Relaxed structures: C2 Ni5Ge3(100) on P63/mmc InSe(0001)

2 cells of Ni5Ge3(100) on 6 of InSe(0001), with [010] along [1-100]; the film is strained by +4.7% and −3.9% in the plane and +0.2% along its normal. The learned potential PET-MAD placed the film on the substrate, for up to three pairs of terminations. DFT then relaxed up to 6 Å on each side of the interface, with the rest of the substrate held and the rest of the film rigid, and the same atoms of each slab alone.

The interface (36 Ge, 36 In, 60 Ni and 36 Se atoms), relaxed in r2SCAN+rVV10:
168
Lattice="0 6.9726 0 -12.0769 0 0 0 0 50.4" pbc="T T F"
Se -12.07 2.33 6.68
Se -8.045 2.33 6.68
Se -4.019 2.33 6.68
Se -10.058 5.816 6.68
Se -6.032 5.816 6.68
Se -2.006 5.816 6.68
In -10.058 1.17 7.95
In -6.033 1.17 7.95
In -2.007 1.17 7.95
In -12.071 4.656 7.95
In -8.045 4.656 7.95
In -4.02 4.656 7.95
In -10.064 1.162 10.747
In -6.038 1.162 10.747
In -2.013 1.162 10.747
In -8.051 4.648 10.747
In -4.026 4.648 10.747
In 0 4.648 10.747
Se -8.051 2.324 12.015
Se -4.026 2.324 12.015
Se 0 2.324 12.015
Se -10.064 5.81 12.015
Se -6.038 5.81 12.015
Se -2.013 5.81 12.015
Se -10.064 1.162 15.144
Se -6.038 1.162 15.144
Se -2.013 1.162 15.144
Se -8.051 4.648 15.144
Se -4.026 4.648 15.144
Se 0 4.648 15.144
In -8.051 2.324 16.412
In -4.026 2.324 16.412
In 0 2.324 16.412
In -10.064 5.81 16.412
In -6.038 5.81 16.412
In -2.013 5.81 16.412
In -8.051 2.324 19.203
In -4.026 2.324 19.203
In 0 2.324 19.203
In -10.064 5.81 19.203
In -6.038 5.81 19.203
In -2.013 5.81 19.203
Se -10.064 1.162 20.47
Se -6.038 1.162 20.47
Se -2.013 1.162 20.47
Se -8.051 4.648 20.47
Se -4.026 4.648 20.47
Se 0 4.648 20.47
Se -8.051 2.324 23.599
Se -4.026 2.324 23.599
Se 0 2.324 23.599
Se -10.064 5.81 23.599
Se -6.038 5.81 23.599
Se -2.013 5.81 23.599
In -6.046 1.157 24.765
In -2.023 1.183 24.835
In -8.066 4.666 24.791
In -12.052 4.626 24.869
In -3.994 4.651 24.924
In -10.105 1.159 25.07
In -6 0.946 27.501
In -1.645 0.942 27.549
In -0.172 5.42 27.537
In -7.997 4.9 27.568
In -3.67 4.494 27.853
In -10.237 1.407 28.183
Se -3.906 1.857 28.745
Se -7.778 2.514 28.707
Se -0.386 2.99 28.739
Se -5.9 5.701 29.049
Se -10.013 5.688 29.207
Se -2.248 5.757 29.956
Ni -10.366 0.41 30.76
Ni -4.277 0.46 30.757
Ni -7.404 3.325 30.876
Ni -1.336 3.5 30.858
Ni -9.531 4.897 31.379
Ni -6.26 5.869 31.371
Ge -0.317 1.329 31.5
Ge -9.48 2.511 31.471
Ni -0.273 5.881 31.498
Ge -6.36 1.295 31.551
Ge -3.347 2.48 31.565
Ni -3.403 4.817 31.631
Ni -8.446 0.176 32.239
Ni -2.419 0.139 32.316
Ni -5.476 3.549 32.341
Ni -11.516 3.602 32.359
Ge -7.649 4.837 32.909
Ge -10.62 5.902 33.132
Ni -10.509 1.313 33.153
Ni -4.521 1.287 33.173
Ni -7.586 2.432 33.209
Ni -1.493 2.446 33.163
Ge -1.543 4.866 33.16
Ge -4.631 5.87 33.171
Ni -9.629 3.828 33.846
Ni -6.633 6.899 33.833
Ni -0.557 0.033 33.881
Ni -3.598 3.77 33.915
Ge -8.622 0.951 34.619
Ge -2.588 1.004 34.615
Ge -11.62 2.742 34.618
Ge -5.62 2.758 34.619
Ni -7.609 3.877 35.246
Ni -1.575 3.786 35.306
Ni -10.644 6.946 35.31
Ni -4.614 6.966 35.315
Ge -9.665 4.862 35.993
Ge -3.628 4.869 36.011
Ge -6.651 5.896 35.999
Ge -0.614 5.883 35.991
Ni -6.673 1.311 36.122
Ni -0.635 1.311 36.122
Ni -9.679 2.466 36.124
Ni -3.641 2.466 36.124
Ni -8.784 0.139 36.881
Ni -2.745 0.139 36.881
Ni -11.802 3.626 36.873
Ni -5.764 3.626 36.873
Ni -7.88 4.795 37.629
Ni -1.841 4.795 37.629
Ni -10.908 5.951 37.628
Ni -4.869 5.951 37.628
Ge -10.913 1.381 37.763
Ge -4.875 1.381 37.763
Ge -7.892 2.394 37.775
Ge -1.853 2.394 37.775
Ni -6.961 0.27 38.486
Ni -0.923 0.27 38.486
Ni -9.979 3.511 38.48
Ni -3.941 3.511 38.48
Ge -11.985 4.538 39.139
Ge -5.946 4.538 39.139
Ge -8.963 6.201 39.141
Ge -2.924 6.201 39.141
Ni -10.981 0.296 39.879
Ni -4.942 0.296 39.879
Ni -7.967 3.487 39.885
Ni -1.928 3.487 39.885
Ge -6.964 1.356 40.628
Ge -0.925 1.356 40.628
Ge -9.985 2.421 40.62
Ge -3.946 2.421 40.62
Ni -10.053 4.892 40.685
Ni -4.014 4.892 40.685
Ni -7.018 5.857 40.69
Ni -0.98 5.857 40.69
Ni -9.044 0.226 41.344
Ni -3.006 0.226 41.344
Ni -12.069 3.541 41.348
Ni -6.03 3.541 41.348
Ni -11.112 1.229 42.3
Ni -5.074 1.229 42.3
Ni -8.112 2.545 42.303
Ni -2.073 2.545 42.303
Ge -8.259 4.944 42.492
Ge -2.221 4.944 42.492
Ge -11.273 5.805 42.499
Ge -5.235 5.805 42.499
Ni -7.201 0.129 42.909
Ni -1.162 0.129 42.909
Ni -10.23 3.657 42.915
Ni -4.191 3.657 42.915
Ge -9.236 1.072 43.712
Ge -3.198 1.072 43.712
Ge -6.221 2.688 43.701
Ge -0.183 2.688 43.701

The strained slab of C2 Ni5Ge3(100) alone (36 Ge and 60 Ni atoms), relaxed in r2SCAN+rVV10:
96
Lattice="0 6.9726 0 -12.0769 0 0 0 0 25.92" pbc="T T F"
Ni -10.424 0.328 6.607
Ni -4.385 0.328 6.607
Ni -7.406 3.564 6.607
Ni -1.367 3.564 6.607
Ge -6.418 1.367 6.96
Ge -0.379 1.367 6.96
Ge -9.438 2.523 6.954
Ge -3.399 2.523 6.954
Ni -9.389 4.986 7.074
Ni -3.35 4.986 7.074
Ni -6.362 5.874 7.074
Ni -0.324 5.874 7.074
Ni -8.402 0.266 7.83
Ni -2.363 0.266 7.83
Ni -11.424 3.618 7.832
Ni -5.385 3.618 7.832
Ge -7.653 4.93 8.671
Ge -1.615 4.93 8.671
Ge -10.671 5.935 8.675
Ge -4.632 5.935 8.675
Ni -10.494 1.413 8.78
Ni -4.456 1.413 8.78
Ni -7.488 2.479 8.779
Ni -1.45 2.479 8.779
Ni -6.595 0.074 9.482
Ni -0.556 0.074 9.482
Ni -9.619 3.825 9.485
Ni -3.581 3.825 9.485
Ge -8.613 1.044 10.187
Ge -2.575 1.044 10.187
Ge -11.634 2.838 10.184
Ge -5.596 2.838 10.184
Ni -10.619 0.011 10.873
Ni -4.581 0.011 10.873
Ni -7.599 3.885 10.868
Ni -1.56 3.885 10.868
Ge -9.654 4.916 11.585
Ge -3.615 4.916 11.585
Ge -6.635 5.949 11.58
Ge -0.597 5.949 11.58
Ni -6.655 1.369 11.701
Ni -0.617 1.369 11.701
Ni -9.661 2.524 11.703
Ni -3.623 2.524 11.703
Ni -8.765 0.197 12.46
Ni -2.727 0.197 12.46
Ni -11.784 3.684 12.452
Ni -5.746 3.684 12.452
Ni -7.861 4.853 13.208
Ni -1.823 4.853 13.208
Ni -10.89 6.009 13.207
Ni -4.851 6.009 13.207
Ge -10.895 1.439 13.343
Ge -4.857 1.439 13.343
Ge -7.874 2.452 13.355
Ge -1.835 2.452 13.355
Ni -6.943 0.328 14.066
Ni -0.904 0.328 14.066
Ni -9.961 3.569 14.06
Ni -3.923 3.569 14.06
Ge -11.967 4.596 14.718
Ge -5.928 4.596 14.718
Ge -8.945 6.259 14.72
Ge -2.906 6.259 14.72
Ni -10.963 0.354 15.458
Ni -4.924 0.354 15.458
Ni -7.949 3.545 15.465
Ni -1.91 3.545 15.465
Ge -6.946 1.414 16.207
Ge -0.907 1.414 16.207
Ge -9.967 2.479 16.2
Ge -3.928 2.479 16.2
Ni -10.035 4.95 16.265
Ni -3.996 4.95 16.265
Ni -7 5.915 16.269
Ni -0.962 5.915 16.269
Ni -9.026 0.284 16.923
Ni -2.988 0.284 16.923
Ni -12.05 3.599 16.927
Ni -6.012 3.599 16.927
Ni -11.094 1.287 17.88
Ni -5.056 1.287 17.88
Ni -8.094 2.603 17.883
Ni -2.055 2.603 17.883
Ge -8.241 5.002 18.071
Ge -2.203 5.002 18.071
Ge -11.255 5.863 18.078
Ge -5.216 5.863 18.078
Ni -7.183 0.186 18.488
Ni -1.144 0.186 18.488
Ni -10.211 3.715 18.494
Ni -4.173 3.715 18.494
Ge -9.218 1.13 19.291
Ge -3.18 1.13 19.291
Ge -6.203 2.746 19.281
Ge -0.165 2.746 19.281

The interface (36 Ge, 36 In, 60 Ni and 36 Se atoms), relaxed in r2SCAN+rVV10:
168
Lattice="0 6.9726 0 -12.0769 0 0 0 0 51.2" pbc="T T F"
Se -12.07 2.33 6.831
Se -8.045 2.33 6.831
Se -4.019 2.33 6.831
Se -10.058 5.816 6.831
Se -6.032 5.816 6.831
Se -2.006 5.816 6.831
In -10.058 1.17 8.101
In -6.033 1.17 8.101
In -2.007 1.17 8.101
In -12.071 4.656 8.101
In -8.045 4.656 8.101
In -4.02 4.656 8.101
In -10.064 1.162 10.899
In -6.038 1.162 10.899
In -2.013 1.162 10.899
In -8.051 4.648 10.899
In -4.026 4.648 10.899
In 0 4.648 10.899
Se -8.051 2.324 12.166
Se -4.026 2.324 12.166
Se 0 2.324 12.166
Se -10.064 5.81 12.166
Se -6.038 5.81 12.166
Se -2.013 5.81 12.166
Se -10.064 1.162 15.295
Se -6.038 1.162 15.295
Se -2.013 1.162 15.295
Se -8.051 4.648 15.295
Se -4.026 4.648 15.295
Se 0 4.648 15.295
In -8.051 2.324 16.563
In -4.026 2.324 16.563
In 0 2.324 16.563
In -10.064 5.81 16.563
In -6.038 5.81 16.563
In -2.013 5.81 16.563
In -8.051 2.324 19.354
In -4.026 2.324 19.354
In 0 2.324 19.354
In -10.064 5.81 19.354
In -6.038 5.81 19.354
In -2.013 5.81 19.354
Se -10.064 1.162 20.622
Se -6.038 1.162 20.622
Se -2.013 1.162 20.622
Se -8.051 4.648 20.622
Se -4.026 4.648 20.622
Se 0 4.648 20.622
Se -8.051 2.324 23.751
Se -4.026 2.324 23.751
Se 0 2.324 23.751
Se -10.064 5.81 23.751
Se -6.038 5.81 23.751
Se -2.013 5.81 23.751
In -10.059 1.151 24.992
In -2.019 1.167 24.959
In -4.038 4.635 25.017
In -12.067 4.662 24.966
In -6.035 1.17 25.055
In -8.054 4.65 25.084
In -2.055 1.118 27.693
In -12.006 4.738 27.715
In -9.92 0.917 27.758
In -3.981 4.569 27.819
In -5.853 1.24 27.91
In -8.114 4.734 27.986
Se -11.995 2.286 28.762
Se -1.985 5.805 28.978
Se -8.071 2.25 29.132
Se -5.913 5.861 29.174
Se -3.737 2.332 29.317
Se -10.226 5.78 29.393
Ge -0.295 3.401 31.139
Ge -6.276 3.443 31.182
Ni -8.365 2.079 31.483
Ni -2.449 2.129 31.521
Ni -11.63 5.68 31.597
Ni -5.7 5.81 31.572
Ge -7.701 6.87 32.146
Ge -1.565 6.937 32.103
Ge -10.517 1.009 32.216
Ge -4.518 1.012 32.325
Ni -10.404 3.378 32.412
Ni -7.822 4.54 32.44
Ni -1.799 4.589 32.387
Ni -4.325 3.43 32.455
Ni -6.632 2.31 33.203
Ni -0.632 2.303 33.162
Ni -9.775 5.806 33.189
Ni -3.767 5.83 33.17
Ni -11.891 6.927 33.825
Ni -8.693 1.127 33.881
Ni -2.639 1.078 33.907
Ge -11.843 4.51 33.926
Ge -5.813 4.522 33.917
Ni -5.923 6.91 33.861
Ge -8.819 3.514 34.165
Ge -2.722 3.502 34.155
Ni -10.845 2.328 34.738
Ni -4.777 2.334 34.743
Ni -1.828 5.651 34.722
Ni -7.89 5.648 34.764
Ge -9.887 6.741 35.406
Ge -3.85 6.713 35.413
Ge -6.827 1.33 35.466
Ge -0.785 1.308 35.452
Ni -11.867 5.592 36.098
Ni -5.83 5.585 36.101
Ni -8.865 2.342 36.183
Ni -2.819 2.346 36.186
Ge -10.927 3.496 36.841
Ge -4.888 3.496 36.841
Ge -7.908 4.507 36.833
Ge -1.87 4.507 36.833
Ni -10.932 1.093 36.978
Ni -4.894 1.093 36.978
Ni -7.926 6.911 36.977
Ni -1.888 6.911 36.977
Ni -7.017 2.253 37.727
Ni -0.978 2.253 37.727
Ni -10.037 5.739 37.735
Ni -3.998 5.739 37.735
Ni -9.133 3.422 38.483
Ni -3.094 3.422 38.483
Ni -6.122 4.578 38.483
Ni -0.084 4.578 38.483
Ge -6.128 0.008 38.618
Ge -0.089 0.008 38.618
Ge -9.145 1.021 38.63
Ge -3.106 1.021 38.63
Ni -11.197 2.122 39.27
Ni -5.159 2.122 39.27
Ni -8.175 5.915 39.361
Ni -2.136 5.915 39.361
Ge -7.224 3.099 39.944
Ge -1.185 3.099 39.944
Ge -10.152 4.824 40.036
Ge -4.114 4.824 40.036
Ni -9.265 2.227 40.753
Ni -3.226 2.227 40.753
Ni -6.111 5.972 40.766
Ni -0.072 5.972 40.766
Ge -11.26 1.114 41.408
Ge -5.221 1.114 41.408
Ni -11.487 3.537 41.418
Ni -5.448 3.537 41.418
Ge -8.212 0.001 41.486
Ge -2.173 0.001 41.486
Ni -8.062 4.5 41.572
Ni -2.023 4.5 41.572
Ni -7.369 2.107 42.234
Ni -1.33 2.107 42.234
Ni -10.2 5.606 42.302
Ni -4.162 5.606 42.302
Ni -9.579 1.042 43.127
Ni -3.541 1.042 43.127
Ge -9.467 3.466 43.161
Ge -3.428 3.466 43.161
Ni -11.977 6.962 43.237
Ni -5.939 6.962 43.237
Ge -6.263 4.632 43.338
Ge -0.224 4.632 43.338
Ni -8.197 5.908 43.634
Ni -2.158 5.908 43.634
Ni -11.561 2.429 43.723
Ni -5.523 2.429 43.723
Ge -7.545 1.117 44.401
Ge -1.507 1.117 44.401

The strained slab of C2 Ni5Ge3(100) alone (36 Ge and 60 Ni atoms), relaxed in r2SCAN+rVV10:
96
Lattice="0 6.9726 0 -12.0769 0 0 0 0 26.88" pbc="T T F"
Ge -6.405 3.358 6.72
Ge -0.365 3.358 6.718
Ni -8.422 2.055 7.438
Ni -2.383 2.056 7.438
Ni -11.762 5.561 7.513
Ni -5.725 5.559 7.515
Ge -7.676 6.823 7.837
Ge -1.636 6.824 7.836
Ge -10.511 0.981 7.949
Ge -4.472 0.981 7.949
Ni -7.923 4.493 8.014
Ni -1.88 4.494 8.017
Ni -10.441 3.394 8.075
Ni -4.404 3.393 8.075
Ni -6.612 2.358 8.915
Ni -0.571 2.357 8.913
Ni -9.782 5.818 8.888
Ni -3.742 5.818 8.887
Ni -11.911 6.955 9.583
Ni -5.872 6.955 9.582
Ni -8.57 1.008 9.711
Ni -2.531 1.008 9.711
Ge -11.83 4.49 9.659
Ge -5.79 4.49 9.661
Ge -8.788 3.435 9.793
Ge -2.751 3.435 9.792
Ni -10.766 2.27 10.427
Ni -4.728 2.268 10.426
Ni -7.853 5.558 10.435
Ni -1.815 5.558 10.436
Ge -9.86 6.663 11.132
Ge -3.822 6.664 11.131
Ge -6.767 1.347 11.21
Ge -0.729 1.347 11.21
Ni -11.84 5.561 11.815
Ni -5.801 5.561 11.815
Ni -8.822 2.36 11.898
Ni -2.784 2.36 11.898
Ge -7.864 4.486 12.544
Ge -1.826 4.486 12.544
Ge -10.882 3.475 12.552
Ge -4.844 3.475 12.552
Ni -10.888 1.072 12.69
Ni -4.85 1.072 12.69
Ni -7.882 6.89 12.688
Ni -1.843 6.89 12.688
Ni -6.973 2.232 13.439
Ni -0.934 2.232 13.439
Ni -9.992 5.718 13.447
Ni -3.954 5.718 13.447
Ni -9.088 3.402 14.195
Ni -3.05 3.402 14.195
Ni -6.078 4.557 14.194
Ni -0.04 4.557 14.194
Ge -9.101 1 14.341
Ge -3.062 1 14.341
Ge -6.084 6.96 14.329
Ge -0.045 6.96 14.329
Ni -11.153 2.101 14.981
Ni -5.114 2.101 14.981
Ni -8.13 5.895 15.073
Ni -2.092 5.895 15.073
Ge -7.18 3.078 15.655
Ge -1.141 3.078 15.655
Ge -10.108 4.804 15.748
Ge -4.07 4.804 15.748
Ni -9.221 2.207 16.465
Ni -3.182 2.207 16.465
Ni -6.066 5.951 16.477
Ni -0.028 5.951 16.477
Ge -11.215 1.093 17.119
Ge -5.177 1.093 17.119
Ni -11.443 3.516 17.13
Ni -5.404 3.516 17.13
Ge -8.167 6.953 17.197
Ge -2.129 6.953 17.197
Ni -8.017 4.479 17.283
Ni -1.979 4.479 17.283
Ni -7.324 2.086 17.946
Ni -1.286 2.086 17.946
Ni -10.156 5.585 18.014
Ni -4.117 5.585 18.014
Ni -9.535 1.021 18.839
Ni -3.497 1.021 18.839
Ge -9.423 3.446 18.873
Ge -3.384 3.446 18.873
Ni -11.933 6.941 18.948
Ni -5.894 6.941 18.948
Ge -6.218 4.611 19.05
Ge -0.18 4.611 19.05
Ni -8.152 5.887 19.345
Ni -2.114 5.887 19.345
Ni -11.517 2.409 19.434
Ni -5.479 2.409 19.434
Ge -7.501 1.096 20.113
Ge -1.462 1.096 20.113

The interface (36 Ge, 36 In, 60 Ni and 36 Se atoms), relaxed in r2SCAN+rVV10:
168
Lattice="0 6.9726 0 -12.0769 0 0 0 0 50.4" pbc="T T F"
Se -12.07 2.33 6.631
Se -8.045 2.33 6.631
Se -4.019 2.33 6.631
Se -10.058 5.816 6.631
Se -6.032 5.816 6.631
Se -2.006 5.816 6.631
In -10.058 1.17 7.9
In -6.033 1.17 7.9
In -2.007 1.17 7.9
In -12.071 4.656 7.9
In -8.045 4.656 7.9
In -4.02 4.656 7.9
In -10.064 1.162 10.698
In -6.038 1.162 10.698
In -2.013 1.162 10.698
In -8.051 4.648 10.698
In -4.026 4.648 10.698
In 0 4.648 10.698
Se -8.051 2.324 11.965
Se -4.026 2.324 11.965
Se 0 2.324 11.965
Se -10.064 5.81 11.965
Se -6.038 5.81 11.965
Se -2.013 5.81 11.965
Se -10.064 1.162 15.094
Se -6.038 1.162 15.094
Se -2.013 1.162 15.094
Se -8.051 4.648 15.094
Se -4.026 4.648 15.094
Se 0 4.648 15.094
In -8.051 2.324 16.362
In -4.026 2.324 16.362
In 0 2.324 16.362
In -10.064 5.81 16.362
In -6.038 5.81 16.362
In -2.013 5.81 16.362
In -8.051 2.324 19.153
In -4.026 2.324 19.153
In 0 2.324 19.153
In -10.064 5.81 19.153
In -6.038 5.81 19.153
In -2.013 5.81 19.153
Se -10.064 1.162 20.421
Se -6.038 1.162 20.421
Se -2.013 1.162 20.421
Se -8.051 4.648 20.421
Se -4.026 4.648 20.421
Se 0 4.648 20.421
Se -8.051 2.324 23.55
Se -4.026 2.324 23.55
Se 0 2.324 23.55
Se -10.064 5.81 23.55
Se -6.038 5.81 23.55
Se -2.013 5.81 23.55
In -10.071 1.165 24.79
In -6.031 1.164 24.773
In -4.019 4.645 24.806
In -0.006 4.643 24.824
In -8.049 4.656 24.782
In -2.012 1.16 24.908
In -6.019 1.227 27.526
In -8.074 4.686 27.543
In -10.074 1.167 27.556
In -12.072 4.589 27.629
In -4.016 4.63 27.602
In -1.976 1.208 27.842
Se -8.041 2.349 28.784
Se -10.067 5.824 28.84
Se -6.037 5.876 28.814
Se -4.166 2.373 29.042
Se -2.016 5.71 29.002
Se -11.891 2.348 29.099
Ge -8.889 1.037 31.291
Ge -11.876 6.888 31.321
Ge -2.668 1.003 31.404
Ni -4.816 2.246 31.439
Ge -5.808 6.925 31.383
Ni -10.948 2.279 31.481
Ni -1.862 5.613 31.45
Ni -7.917 5.838 31.826
Ge -6.799 3.721 32
Ge -0.764 3.676 32.151
Ge -9.826 4.275 32.233
Ge -3.835 4.255 32.241
Ni -7.005 1.477 32.633
Ni -3.931 6.526 32.691
Ni -10.05 6.556 32.747
Ni -0.854 1.442 32.784
Ni -9.297 2.068 33.409
Ni -0.225 5.836 33.437
Ni -3.256 2.059 33.451
Ni -6.167 5.773 33.475
Ni -5.343 3.298 33.907
Ni -2.181 4.488 33.948
Ni -11.315 3.337 33.959
Ni -8.131 4.376 33.98
Ge -8.201 6.896 34.211
Ge -11.217 0.885 34.35
Ge -5.225 0.888 34.274
Ge -2.177 6.964 34.271
Ni -7.351 2.063 34.985
Ni -1.309 2.159 35.017
Ni -10.315 5.597 34.955
Ni -4.266 5.664 34.976
Ge -9.348 3.179 35.596
Ge -3.326 3.216 35.58
Ge -6.298 4.632 35.615
Ge -0.283 4.635 35.609
Ni -5.291 2.073 36.323
Ni -8.303 5.776 36.314
Ni -2.255 5.77 36.319
Ni -11.338 2.074 36.35
Ge -7.378 0.928 37.039
Ge -1.339 0.928 37.039
Ge -10.396 6.89 37.047
Ge -4.357 6.89 37.047
Ni -7.396 3.331 37.183
Ni -1.357 3.331 37.183
Ni -10.402 4.486 37.185
Ni -4.363 4.486 37.185
Ni -9.506 2.16 37.942
Ni -3.468 2.16 37.942
Ni -6.486 5.646 37.934
Ni -0.448 5.646 37.934
Ni -11.63 0.999 38.689
Ni -5.592 0.999 38.689
Ni -8.602 6.816 38.69
Ni -2.563 6.816 38.69
Ge -11.636 3.401 38.824
Ge -5.597 3.401 38.824
Ge -8.614 4.415 38.836
Ge -2.576 4.415 38.836
Ni -7.642 2.368 39.53
Ni -1.603 2.368 39.53
Ni -10.662 5.451 39.526
Ni -4.623 5.451 39.526
Ge -9.652 1.339 40.196
Ge -3.613 1.339 40.196
Ge -6.639 6.466 40.191
Ge -0.6 6.466 40.191
Ni -11.669 2.33 40.941
Ni -5.631 2.33 40.941
Ni -8.657 5.496 40.948
Ni -2.619 5.496 40.948
Ni -7.755 0.915 41.587
Ni -1.717 0.915 41.587
Ni -10.796 6.903 41.581
Ni -4.757 6.903 41.581
Ge -7.635 3.384 41.724
Ge -1.596 3.384 41.724
Ge -10.655 4.435 41.721
Ge -4.616 4.435 41.721
Ni -9.832 2.133 42.54
Ni -3.793 2.133 42.54
Ni -6.817 5.679 42.545
Ni -0.779 5.679 42.545
Ni -11.905 3.451 43.335
Ni -5.867 3.451 43.335
Ni -8.891 4.365 43.338
Ni -2.853 4.365 43.338
Ge -11.802 0.989 43.437
Ge -5.764 0.989 43.437
Ge -8.783 6.832 43.438
Ge -2.744 6.832 43.438
Ni -7.801 2.031 43.768
Ni -1.762 2.031 43.768
Ni -10.821 5.79 43.763
Ni -4.782 5.79 43.763

The strained slab of C2 Ni5Ge3(100) alone (36 Ge and 60 Ni atoms), relaxed in r2SCAN+rVV10:
96
Lattice="0 6.9726 0 -12.0769 0 0 0 0 25.92" pbc="T T F"
Ge -6.237 6.411 6.537
Ge -0.197 6.411 6.539
Ge -9.012 1.11 6.777
Ge -2.973 1.112 6.778
Ni -10.972 2.349 7.521
Ni -4.934 2.351 7.521
Ni -8.288 5.874 7.575
Ni -2.251 5.876 7.576
Ge -10.173 4.504 7.892
Ge -4.136 4.506 7.894
Ni -10.537 6.847 8.016
Ni -4.501 6.848 8.013
Ge -7.012 3.377 8.118
Ge -0.973 3.376 8.118
Ni -6.929 0.999 8.194
Ni -0.891 0.999 8.196
Ni -9.125 2.01 9.022
Ni -3.088 2.007 9.025
Ni -6.318 5.502 9.004
Ni -0.28 5.501 9.003
Ni -8.462 4.438 9.656
Ni -2.424 4.437 9.654
Ni -11.046 3.42 9.814
Ni -5.009 3.419 9.814
Ge -8.292 6.889 9.797
Ge -2.252 6.888 9.798
Ge -11.263 1.012 9.88
Ge -5.225 1.011 9.881
Ni -7.222 2.165 10.522
Ni -1.183 2.168 10.522
Ni -10.386 5.88 10.514
Ni -4.347 5.879 10.513
Ge -6.322 4.705 11.245
Ge -0.283 4.705 11.245
Ge -9.272 3.048 11.318
Ge -3.234 3.049 11.317
Ni -8.316 5.809 11.914
Ni -2.277 5.808 11.915
Ni -11.345 2.066 12.019
Ni -5.307 2.066 12.019
Ge -7.359 0.932 12.646
Ge -1.32 0.932 12.646
Ge -10.377 6.894 12.654
Ge -4.338 6.894 12.654
Ni -7.376 3.336 12.79
Ni -1.338 3.336 12.79
Ni -10.383 4.491 12.791
Ni -4.344 4.491 12.791
Ni -9.487 2.164 13.549
Ni -3.449 2.164 13.549
Ni -6.467 5.65 13.541
Ni -0.429 5.65 13.541
Ni -11.611 1.003 14.296
Ni -5.573 1.003 14.296
Ni -8.583 6.82 14.297
Ni -2.544 6.82 14.297
Ge -11.617 3.406 14.431
Ge -5.578 3.406 14.431
Ge -8.595 4.419 14.443
Ge -2.557 4.419 14.443
Ni -7.623 2.372 15.137
Ni -1.584 2.372 15.137
Ni -10.643 5.456 15.133
Ni -4.604 5.456 15.133
Ge -9.633 1.343 15.803
Ge -3.594 1.343 15.803
Ge -6.62 6.47 15.797
Ge -0.581 6.47 15.797
Ni -11.65 2.334 16.548
Ni -5.612 2.334 16.548
Ni -8.638 5.5 16.555
Ni -2.6 5.5 16.555
Ni -7.736 0.919 17.193
Ni -1.698 0.919 17.193
Ni -10.776 6.907 17.188
Ni -4.738 6.907 17.188
Ge -7.616 3.388 17.331
Ge -1.577 3.388 17.331
Ge -10.635 4.44 17.328
Ge -4.597 4.44 17.328
Ni -9.813 2.137 18.147
Ni -3.774 2.137 18.147
Ni -6.798 5.683 18.151
Ni -0.76 5.683 18.151
Ni -11.886 3.455 18.942
Ni -5.848 3.455 18.942
Ni -8.872 4.369 18.945
Ni -2.834 4.369 18.945
Ge -11.783 0.993 19.044
Ge -5.745 0.993 19.044
Ge -8.764 6.836 19.044
Ge -2.725 6.836 19.044
Ni -7.782 2.035 19.375
Ni -1.743 2.035 19.375
Ni -10.802 5.794 19.37
Ni -4.763 5.794 19.37
